Relaxed crystal structures

V4S9Br4 (P4/nmm), relaxed in r2SCAN+rVV10:
{"group": "P4/nmm", "origin": 2, "cell": {"a": 10.92, "c": 7.021}, "sites": [["V", "8j", 0.1111, 0.1111, 0.1251], ["S", "2c", 0.25, 0.25, 0.9776], ["S", "8i", 0.25, 0.0355, 0.3587], ["S", "8i", 0.25, 0.5578, 0.1093], ["Br", "8j", 0.0519, 0.0519, 0.7768]]}

V4Se9Br4 (P4/nmm), relaxed in r2SCAN+rVV10:
{"group": "P4/nmm", "origin": 2, "cell": {"a": 11.333, "c": 7.136}, "sites": [["V", "8j", 0.1087, 0.1087, 0.1288], ["Se", "2c", 0.25, 0.25, 0.9689], ["Se", "8i", 0.25, 0.0371, 0.3803], ["Se", "8i", 0.25, 0.5642, 0.1017], ["Br", "8j", 0.0499, 0.0499, 0.7828]]}

V4S9I4 (P4/nmm), relaxed in r2SCAN+rVV10:
{"group": "P4/nmm", "origin": 2, "cell": {"a": 11.259, "c": 7.42}, "sites": [["V", "8j", 0.116, 0.116, 0.1225], ["S", "2c", 0.25, 0.25, 0.9823], ["S", "8i", 0.25, 0.0404, 0.3422], ["S", "8i", 0.25, 0.548, 0.1038], ["I", "8j", 0.0543, 0.0543, 0.7667]]}

V4Se8SI4 (P4/nmm), relaxed in r2SCAN+rVV10:
{"group": "P4/nmm", "origin": 2, "cell": {"a": 11.374, "c": 7.666}, "sites": [["V", "8j", 0.1134, 0.1134, 0.1377], ["S", "2c", 0.25, 0.25, 1.017], ["Se", "8i", 0.25, 0.0337, 0.372], ["Se", "8i", 0.25, 0.5596, 0.1052], ["I", "8j", 0.0599, 0.0599, 0.7822]]}

V4Se4S5I4 (P4/nmm), relaxed in r2SCAN+rVV10:
{"group": "P4/nmm", "origin": 2, "cell": {"a": 11.223, "c": 7.597}, "sites": [["V", "8j", 0.1136, 0.1136, 0.1365], ["S", "2c", 0.25, 0.25, 1.0116], ["Se", "8i", 0.25, 0.0273, 0.3684], ["S", "8i", 0.25, 0.5495, 0.1055], ["I", "8j", 0.06, 0.06, 0.7802]]}

V2SbS4Cl3 (P3), relaxed in r2SCAN:
{"group": "P3", "cell": {"a": 6.405, "c": 14.255}, "sites": [["V", "1a", 0, 0, 0], ["V", "3d", 0.5, 0.0001, -0.0001], ["S", "1c", "2/3", "1/3", 0.1035], ["S", "1c", "2/3", "1/3", 0.8962], ["S", "3d", 0.1672, 0.3334, 0.1034], ["S", "3d", 0.1663, 0.3333, 0.8965], ["Sb", "1b", "1/3", "2/3", 0.5526], ["Sb", "1c", "2/3", "1/3", 0.4363], ["Cl", "3d", 0.3338, 0.3475, 0.6357], ["Cl", "3d", 0.6693, 0.6537, 0.353]]}

V4SeS8I4 (P4/nmm), relaxed in r2SCAN+rVV10:
{"group": "P4/nmm", "origin": 2, "cell": {"a": 11.475, "c": 7.328}, "sites": [["V", "8j", 0.116, 0.116, 0.1139], ["Se", "2c", 0.25, 0.25, 0.9428], ["S", "8i", 0.25, 0.0457, 0.3351], ["S", "8i", 0.25, 0.5442, 0.0967], ["I", "8j", 0.0486, 0.0486, 0.76]]}

V4Se5S4I4 (P4/nmm), relaxed in r2SCAN+D4:
{"group": "P4/nmm", "origin": 2, "cell": {"a": 11.677, "c": 7.391}, "sites": [["V", "8j", 0.1158, 0.1158, 0.1137], ["Se", "2c", 0.25, 0.25, 0.9482], ["S", "8i", 0.25, 0.0522, 0.3361], ["Se", "8i", 0.25, 0.5534, 0.0947], ["I", "8j", 0.0479, 0.0479, 0.7611]]}

V4TeS8Br4 (Pmmn), relaxed in r2SCAN+rVV10:
{"group": "Pmmn", "origin": 2, "cell": {"a": 11.423, "b": 11.511, "c": 6.687}, "sites": [["V", "8g", 0.1077, 0.116, 0.0998], ["Te", "2a", 0.25, 0.25, 0.8674], ["S", "4e", 0.25, 0.0589, 0.3429], ["S", "4e", 0.25, 0.5401, 0.0932], ["S", "4f", 0.0385, 0.25, 0.3383], ["S", "4f", 0.5544, 0.25, 0.0796], ["Br", "8g", 0.0357, 0.0381, 0.7565]]}
